Relaxed structures: Fm-3m CaSe(100) on Pbam PbZrO3(001)

4 cells of CaSe(100) on 1 of PbZrO3(001), with [001] along [100]; the film is strained by −0.3% and −0.7% in the plane and +0.4% along its normal. The learned potential PET-MAD placed the film on the substrate, for up to three pairs of terminations. DFT then relaxed up to 6 Å on each side of the interface, with the rest of the substrate held and the rest of the film rigid, and the same atoms of each slab alone.

The interface (28 Ca, 72 O, 24 Pb, 28 Se and 24 Zr atoms), relaxed in r2SCAN+rVV10:
176
Lattice="5.8805 0 0 0 11.8044 0 0 0 57.6" pbc="T T F"
Pb 0.816 1.592 7.204
Pb 3.759 4.315 7.203
Pb 1.85 7.668 7.546
O 4.185 7.847 7.508
O 1.24 9.854 7.507
Pb 4.792 10.034 7.541
O 4.606 2.264 7.671
O 1.671 3.641 7.67
O 0.28 0.316 9.097
O 3.228 5.578 9.102
O 0.258 6.092 9.339
O 3.192 11.617 9.335
Zr 4.489 7.271 9.473
Zr 1.544 10.436 9.472
Zr 4.364 1.495 9.608
Zr 1.427 4.406 9.607
O 2.529 8.52 9.613
O 5.467 9.186 9.612
O 2.973 2.888 10.114
O 0.034 3.013 10.112
O 4.12 7.146 11.537
O 1.182 10.557 11.536
O 4.71 1.018 11.616
Pb 1.242 1.543 11.595
Pb 4.179 4.365 11.595
O 1.774 4.884 11.617
Pb 1.685 7.46 11.605
Pb 4.629 10.252 11.607
O 0.182 2.816 13.379
O 3.122 3.086 13.379
O 2.759 8.718 13.379
O 5.699 8.989 13.379
Zr 4.36 1.469 13.644
Zr 1.42 4.433 13.644
Zr 4.46 7.371 13.644
Zr 1.52 10.335 13.644
O 2.94 0 13.824
O 0 5.902 13.824
O 0 0 14.031
O 2.94 5.902 14.031
Pb 1.189 1.45 15.689
O 4.562 1.858 15.689
O 1.622 4.045 15.689
Pb 4.129 4.452 15.689
Pb 1.752 7.352 15.689
O 4.259 7.76 15.689
O 1.319 9.947 15.689
Pb 4.692 10.354 15.689
O 0 0 17.347
O 2.94 5.902 17.347
O 2.94 0 17.554
O 0 5.902 17.554
Zr 4.36 1.469 17.734
Zr 1.42 4.433 17.734
Zr 4.46 7.371 17.734
Zr 1.52 10.335 17.734
O 0.182 2.816 18
O 3.122 3.086 18
O 2.759 8.718 18
O 5.699 8.989 18
O 4.705 1.11 19.786
Pb 1.231 1.52 19.786
Pb 4.172 4.382 19.786
O 1.764 4.792 19.786
O 4.116 7.013 19.786
Pb 1.709 7.422 19.786
Pb 4.649 10.284 19.786
O 1.176 10.694 19.786
O 0.182 2.816 21.572
O 3.122 3.086 21.572
O 2.759 8.718 21.572
O 5.699 8.989 21.572
Zr 4.36 1.469 21.837
Zr 1.42 4.433 21.837
Zr 4.46 7.371 21.837
Zr 1.52 10.335 21.837
O 2.94 0 22.017
O 0 5.902 22.017
O 0 0 22.224
O 2.94 5.902 22.224
Pb 1.189 1.45 23.882
O 4.562 1.858 23.882
O 1.622 4.045 23.882
Pb 4.129 4.452 23.882
Pb 1.752 7.352 23.882
O 4.259 7.76 23.882
O 1.319 9.947 23.882
Pb 4.692 10.354 23.882
O 0 0 25.54
O 2.94 5.902 25.54
O 2.931 0.005 25.764
O 5.871 5.897 25.764
Zr 4.361 1.466 25.924
Zr 1.421 4.437 25.924
Zr 4.453 7.384 25.917
Zr 1.513 10.322 25.917
O 2.768 8.729 26.138
O 5.708 8.978 26.138
O 0.148 2.848 26.248
O 3.088 3.054 26.248
O 4.689 1.026 27.968
Pb 1.271 1.556 28.042
Pb 4.211 4.346 28.043
O 1.748 4.876 27.968
O 4.125 7.141 28.009
Pb 1.648 7.431 27.998
Pb 4.588 10.276 27.998
O 1.185 10.566 28.009
O 2.946 2.861 29.654
O 0.006 3.041 29.654
Zr 4.426 1.42 29.964
Zr 1.486 4.482 29.964
Zr 4.426 7.331 30.024
O 2.585 8.54 30.018
O 5.525 9.166 30.019
Zr 1.486 10.376 30.024
O 0.329 6.229 30.107
O 3.269 11.477 30.107
O 0.317 0.296 30.355
O 3.257 5.606 30.354
Ca 1.482 7.334 32.033
Ca 4.423 10.372 32.033
Ca 1.251 1.325 32.441
Ca 4.191 4.576 32.44
Se 4.211 1.59 32.66
Se 1.271 4.312 32.66
Se 4.415 7.487 32.724
Se 1.475 10.219 32.725
Se 1.339 1.462 35.48
Se 4.279 4.439 35.48
Se 1.38 7.353 35.494
Se 4.321 10.352 35.494
Ca 4.283 1.462 35.577
Ca 1.343 4.438 35.577
Ca 4.316 7.415 35.592
Ca 1.375 10.289 35.592
Ca 1.36 1.474 38.492
Se 4.3 1.474 38.492
Se 1.36 4.426 38.492
Ca 4.3 4.426 38.492
Ca 1.36 7.377 38.492
Se 4.3 7.377 38.492
Se 1.36 10.328 38.492
Ca 4.3 10.328 38.492
Se 1.36 1.474 41.464
Ca 4.3 1.474 41.464
Ca 1.36 4.426 41.464
Se 4.3 4.426 41.464
Se 1.36 7.377 41.464
Ca 4.3 7.377 41.464
Ca 1.36 10.328 41.464
Se 4.3 10.328 41.464
Ca 1.36 1.474 44.435
Se 4.3 1.474 44.435
Se 1.36 4.426 44.435
Ca 4.3 4.426 44.435
Ca 1.36 7.377 44.435
Se 4.3 7.377 44.435
Se 1.36 10.328 44.435
Ca 4.3 10.328 44.435
Se 1.362 1.477 47.379
Ca 4.306 1.479 47.417
Ca 1.366 4.43 47.417
Se 4.302 4.428 47.379
Se 1.362 7.379 47.379
Ca 4.306 7.381 47.417
Ca 1.366 10.332 47.417
Se 4.302 10.33 47.379
Ca 1.363 1.478 50.279
Ca 4.303 4.429 50.279
Ca 1.363 7.38 50.279
Ca 4.303 10.331 50.279
Se 4.303 1.478 50.395
Se 1.363 4.429 50.395
Se 4.303 7.38 50.395
Se 1.363 10.331 50.395

The strained slab of Fm-3m CaSe(100) alone (28 Ca and 28 Se atoms), relaxed in r2SCAN+rVV10:
56
Lattice="5.8805 0 0 0 11.8044 0 0 0 32" pbc="T T F"
Se 4.305 1.473 7.072
Se 1.363 4.426 7.071
Se 4.303 7.375 7.071
Se 1.364 10.327 7.073
Ca 1.365 1.473 7.186
Ca 4.306 4.422 7.185
Ca 1.364 7.375 7.186
Ca 4.306 10.325 7.188
Ca 4.304 1.472 10.043
Ca 1.364 4.423 10.042
Ca 4.303 7.373 10.043
Ca 1.365 10.325 10.042
Se 1.363 1.472 10.084
Se 4.303 4.423 10.085
Se 1.363 7.375 10.084
Se 4.303 10.325 10.085
Ca 1.363 1.471 13.026
Se 4.303 1.471 13.026
Se 1.363 4.422 13.026
Ca 4.303 4.422 13.026
Ca 1.363 7.373 13.026
Se 4.303 7.373 13.026
Se 1.363 10.324 13.026
Ca 4.303 10.324 13.026
Se 1.363 1.471 15.998
Ca 4.303 1.471 15.998
Ca 1.363 4.422 15.998
Se 4.303 4.422 15.998
Se 1.363 7.373 15.998
Ca 4.303 7.373 15.998
Ca 1.363 10.324 15.998
Se 4.303 10.324 15.998
Ca 1.363 1.471 18.97
Se 4.303 1.471 18.97
Se 1.363 4.422 18.97
Ca 4.303 4.422 18.97
Ca 1.363 7.373 18.97
Se 4.303 7.373 18.97
Se 1.363 10.324 18.97
Ca 4.303 10.324 18.97
Se 1.365 1.473 21.913
Se 4.305 4.424 21.913
Se 1.365 7.375 21.913
Se 4.305 10.326 21.913
Ca 4.309 1.475 21.951
Ca 1.369 4.426 21.951
Ca 4.309 7.377 21.951
Ca 1.369 10.328 21.951
Ca 1.366 1.474 24.813
Ca 4.306 4.425 24.813
Ca 1.366 7.376 24.813
Ca 4.306 10.327 24.813
Se 4.306 1.474 24.929
Se 1.366 4.426 24.929
Se 4.306 7.377 24.929
Se 1.366 10.328 24.929

The interface (28 Ca, 72 O, 24 Pb, 28 Se and 24 Zr atoms), relaxed in r2SCAN+rVV10:
176
Lattice="5.8805 0 0 0 11.8044 0 0 0 56" pbc="T T F"
Pb 1.123 1.361 6.51
Pb 4.069 4.543 6.518
Pb 1.805 7.257 6.526
Pb 4.75 10.448 6.525
O 4.814 0.945 6.649
O 1.878 4.953 6.65
O 3.997 6.843 6.651
O 1.06 10.867 6.65
O 0.334 2.697 8.33
O 3.272 3.201 8.329
O 2.614 8.608 8.33
O 5.556 9.095 8.325
Zr 4.384 1.483 8.615
Zr 1.443 4.419 8.616
Zr 4.435 7.383 8.615
Zr 1.496 10.324 8.616
O 5.875 5.896 8.683
O 2.944 11.802 8.686
O 2.935 5.903 9.154
O 5.878 11.8 9.155
Pb 1.174 1.439 10.69
O 4.551 1.85 10.678
O 1.608 4.05 10.678
Pb 4.113 4.468 10.691
Pb 1.763 7.347 10.692
O 4.275 7.749 10.678
O 1.337 9.956 10.678
Pb 4.701 10.369 10.693
O 0 0 12.342
O 2.94 5.902 12.342
O 2.94 0 12.549
O 0 5.902 12.549
Zr 4.36 1.469 12.73
Zr 1.42 4.433 12.73
Zr 4.46 7.371 12.73
Zr 1.52 10.335 12.73
O 0.182 2.816 12.995
O 3.122 3.086 12.995
O 2.759 8.718 12.995
O 5.699 8.989 12.995
O 4.705 1.11 14.781
Pb 1.231 1.52 14.781
Pb 4.172 4.382 14.781
O 1.764 4.792 14.781
O 4.116 7.013 14.781
Pb 1.709 7.422 14.781
Pb 4.649 10.284 14.781
O 1.176 10.694 14.781
O 0.182 2.816 16.567
O 3.122 3.086 16.567
O 2.759 8.718 16.567
O 5.699 8.989 16.567
Zr 4.36 1.469 16.832
Zr 1.42 4.433 16.832
Zr 4.46 7.371 16.832
Zr 1.52 10.335 16.832
O 2.94 0 17.013
O 0 5.902 17.013
O 0 0 17.22
O 2.94 5.902 17.22
Pb 1.189 1.45 18.877
O 4.562 1.858 18.877
O 1.622 4.045 18.877
Pb 4.129 4.452 18.877
Pb 1.752 7.352 18.877
O 4.259 7.76 18.877
O 1.319 9.947 18.877
Pb 4.692 10.354 18.877
O 0 0 20.535
O 2.94 5.902 20.535
O 2.94 0 20.742
O 0 5.902 20.742
Zr 4.36 1.469 20.923
Zr 1.42 4.433 20.923
Zr 4.46 7.371 20.923
Zr 1.52 10.335 20.923
O 0.182 2.816 21.188
O 3.122 3.086 21.188
O 2.759 8.718 21.188
O 5.699 8.989 21.188
O 4.705 1.11 22.974
Pb 1.231 1.52 22.974
Pb 4.172 4.382 22.974
O 1.764 4.792 22.974
O 4.116 7.013 22.974
Pb 1.709 7.422 22.974
Pb 4.649 10.284 22.974
O 1.176 10.694 22.974
O 0.152 2.845 24.745
O 3.091 3.055 24.726
O 2.732 8.702 24.822
O 5.688 8.982 24.754
Zr 4.376 1.47 25.015
Zr 1.447 4.413 25.015
Zr 4.462 7.351 25.016
Zr 1.502 10.369 25.017
O 0.059 5.942 25.21
O 2.953 11.789 25.171
O 2.941 5.906 25.442
O 5.854 11.786 25.366
Pb 1.673 7.324 26.962
Pb 4.63 10.372 27.018
O 4.507 1.758 27.101
O 1.558 4.014 27.081
O 4.384 7.749 27.075
O 1.288 10.027 27.096
Pb 1.252 1.518 27.212
Pb 4.202 4.464 27.269
O 2.789 6.054 28.779
O 5.651 5.64 28.998
O 5.586 11.517 29.027
O 2.626 0.302 29.105
Zr 4.356 1.466 29.114
Zr 1.434 4.417 29.091
Zr 4.477 7.445 29.077
Zr 1.51 10.263 29.105
O 0.379 2.574 29.255
O 3.313 3.301 29.301
O 3.27 9.187 29.283
O 0.315 8.534 29.417
Ca 1.415 1.523 31.235
Ca 4.372 10.268 31.215
Ca 4.307 4.346 31.354
Ca 1.295 7.516 31.51
Se 4.37 1.408 31.804
Se 1.384 4.519 31.776
Se 4.24 7.284 31.782
Se 1.422 10.436 31.815
Se 1.393 1.506 34.569
Se 4.322 4.427 34.556
Se 1.364 7.403 34.569
Se 4.33 10.323 34.568
Ca 4.332 1.471 34.675
Ca 1.383 4.431 34.67
Ca 4.309 7.389 34.672
Ca 1.389 10.371 34.68
Ca 1.382 1.489 37.577
Se 4.322 1.489 37.577
Se 1.382 4.44 37.577
Ca 4.322 4.44 37.577
Ca 1.382 7.392 37.577
Se 4.322 7.392 37.577
Se 1.382 10.343 37.577
Ca 4.322 10.343 37.577
Se 1.382 1.489 40.549
Ca 4.322 1.489 40.549
Ca 1.382 4.44 40.549
Se 4.322 4.44 40.549
Se 1.382 7.392 40.549
Ca 4.322 7.392 40.549
Ca 1.382 10.343 40.549
Se 4.322 10.343 40.549
Ca 1.382 1.489 43.521
Se 4.322 1.489 43.521
Se 1.382 4.44 43.521
Ca 4.322 4.44 43.521
Ca 1.382 7.392 43.521
Se 4.322 7.392 43.521
Se 1.382 10.343 43.521
Ca 4.322 10.343 43.521
Se 1.384 1.492 46.465
Ca 4.329 1.493 46.502
Ca 1.388 4.444 46.502
Se 4.324 4.443 46.465
Se 1.384 7.394 46.465
Ca 4.329 7.396 46.502
Ca 1.388 10.347 46.502
Se 4.324 10.345 46.465
Ca 1.385 1.492 49.364
Ca 4.325 4.444 49.364
Ca 1.385 7.395 49.364
Ca 4.325 10.346 49.364
Se 4.325 1.493 49.48
Se 1.385 4.444 49.48
Se 4.325 7.395 49.48
Se 1.385 10.346 49.48

The interface (28 Ca, 72 O, 24 Pb, 28 Se and 24 Zr atoms), relaxed in r2SCAN+rVV10:
176
Lattice="5.8805 0 0 0 11.8044 0 0 0 57.6" pbc="T T F"
O 0.055 2.835 7.228
O 2.994 3.064 7.23
O 2.888 8.742 7.226
O 5.832 8.959 7.216
O 2.938 0.002 7.503
Zr 4.312 1.585 7.53
Zr 1.372 4.317 7.532
O 5.872 5.895 7.508
Zr 4.505 7.492 7.53
Zr 1.564 10.216 7.533
O 2.937 5.903 7.813
O 0.001 11.802 7.813
Pb 1.255 1.322 9.329
Pb 4.201 4.589 9.325
Pb 1.68 7.224 9.337
Pb 4.617 10.495 9.344
O 4.401 1.775 9.47
O 1.453 4.12 9.471
O 4.426 7.681 9.471
O 1.484 10.019 9.472
O 0.002 0 11.067
O 2.937 5.905 11.064
O 5.878 5.901 11.406
O 2.945 11.802 11.404
Zr 4.368 1.481 11.546
Zr 1.427 4.426 11.545
Zr 4.452 7.381 11.546
Zr 1.513 10.328 11.546
O 0.182 2.816 11.803
O 3.122 3.086 11.803
O 2.759 8.718 11.803
O 5.699 8.989 11.803
O 4.705 1.11 13.589
Pb 1.231 1.52 13.589
Pb 4.172 4.382 13.589
O 1.764 4.792 13.589
O 4.116 7.013 13.589
Pb 1.709 7.422 13.589
Pb 4.649 10.284 13.589
O 1.176 10.694 13.589
O 0.182 2.816 15.375
O 3.122 3.086 15.375
O 2.759 8.718 15.375
O 5.699 8.989 15.375
Zr 4.36 1.469 15.64
Zr 1.42 4.433 15.64
Zr 4.46 7.371 15.64
Zr 1.52 10.335 15.64
O 2.94 0 15.821
O 0 5.902 15.821
O 0 0 16.028
O 2.94 5.902 16.028
Pb 1.189 1.45 17.686
O 4.562 1.858 17.686
O 1.622 4.045 17.686
Pb 4.129 4.452 17.686
Pb 1.752 7.352 17.686
O 4.259 7.76 17.686
O 1.319 9.947 17.686
Pb 4.692 10.354 17.686
O 0 0 19.343
O 2.94 5.902 19.343
O 2.94 0 19.55
O 0 5.902 19.55
Zr 4.36 1.469 19.731
Zr 1.42 4.433 19.731
Zr 4.46 7.371 19.731
Zr 1.52 10.335 19.731
O 0.182 2.816 19.996
O 3.122 3.086 19.996
O 2.759 8.718 19.996
O 5.699 8.989 19.996
O 4.705 1.11 21.782
Pb 1.231 1.52 21.782
Pb 4.172 4.382 21.782
O 1.764 4.792 21.782
O 4.116 7.013 21.782
Pb 1.709 7.422 21.782
Pb 4.649 10.284 21.782
O 1.176 10.694 21.782
O 0.182 2.816 23.568
O 3.122 3.086 23.568
O 2.759 8.718 23.568
O 5.699 8.989 23.568
Zr 4.36 1.469 23.833
Zr 1.42 4.433 23.833
Zr 4.46 7.371 23.833
Zr 1.52 10.335 23.833
O 2.94 0 24.014
O 0 5.902 24.014
O 0 0 24.221
O 2.94 5.902 24.221
Pb 1.155 1.455 25.883
O 4.557 1.815 25.88
O 1.617 4.088 25.88
Pb 4.095 4.446 25.883
Pb 1.784 7.352 25.879
O 4.263 7.718 25.88
O 1.323 9.989 25.88
Pb 4.724 10.354 25.879
O 2.937 5.905 27.599
O 5.877 11.802 27.599
O 2.937 0.003 27.827
O 5.878 5.9 27.828
Zr 4.341 1.515 27.949
Zr 1.401 4.387 27.949
Zr 4.479 7.418 27.947
Zr 1.539 10.289 27.947
O 0.114 2.845 28.084
O 3.054 3.058 28.084
O 2.833 8.755 28.091
O 5.773 8.953 28.091
Pb 1.258 1.288 29.774
Pb 4.199 4.614 29.774
Pb 1.683 7.192 29.771
Pb 4.623 10.515 29.77
O 4.739 1.146 30.038
O 1.798 4.756 30.038
O 4.082 7.045 30.038
O 1.142 10.662 30.038
Ca 4.448 1.438 32.379
Ca 1.508 4.463 32.378
Ca 4.371 7.34 32.378
Ca 1.431 10.366 32.378
Se 1.501 1.511 32.644
Se 4.441 4.39 32.644
Se 1.437 7.413 32.642
Se 4.377 10.292 32.642
Se 4.412 1.469 35.484
Se 1.472 4.431 35.484
Se 4.405 7.371 35.483
Se 1.465 10.333 35.483
Ca 1.471 1.478 35.563
Ca 4.411 4.421 35.563
Ca 1.466 7.381 35.563
Ca 4.407 10.323 35.562
Se 1.469 1.474 38.478
Ca 4.409 1.474 38.478
Ca 1.469 4.425 38.478
Se 4.409 4.425 38.478
Se 1.469 7.377 38.478
Ca 4.409 7.377 38.478
Ca 1.469 10.328 38.478
Se 4.409 10.328 38.478
Ca 1.469 1.474 41.45
Se 4.409 1.474 41.45
Se 1.469 4.425 41.45
Ca 4.409 4.425 41.45
Ca 1.469 7.377 41.45
Se 4.409 7.377 41.45
Se 1.469 10.328 41.45
Ca 4.409 10.328 41.45
Se 1.469 1.474 44.422
Ca 4.409 1.474 44.422
Ca 1.469 4.425 44.422
Se 4.409 4.425 44.422
Se 1.469 7.377 44.422
Ca 4.409 7.377 44.422
Ca 1.469 10.328 44.422
Se 4.409 10.328 44.422
Ca 1.475 1.478 47.404
Se 4.411 1.477 47.366
Se 1.47 4.428 47.366
Ca 4.415 4.429 47.404
Ca 1.475 7.38 47.404
Se 4.411 7.379 47.366
Se 1.47 10.33 47.366
Ca 4.415 10.332 47.404
Ca 4.412 1.478 50.265
Ca 1.472 4.429 50.265
Ca 4.412 7.38 50.265
Ca 1.472 10.331 50.265
Se 1.471 1.478 50.382
Se 4.412 4.429 50.382
Se 1.471 7.38 50.382
Se 4.412 10.331 50.382
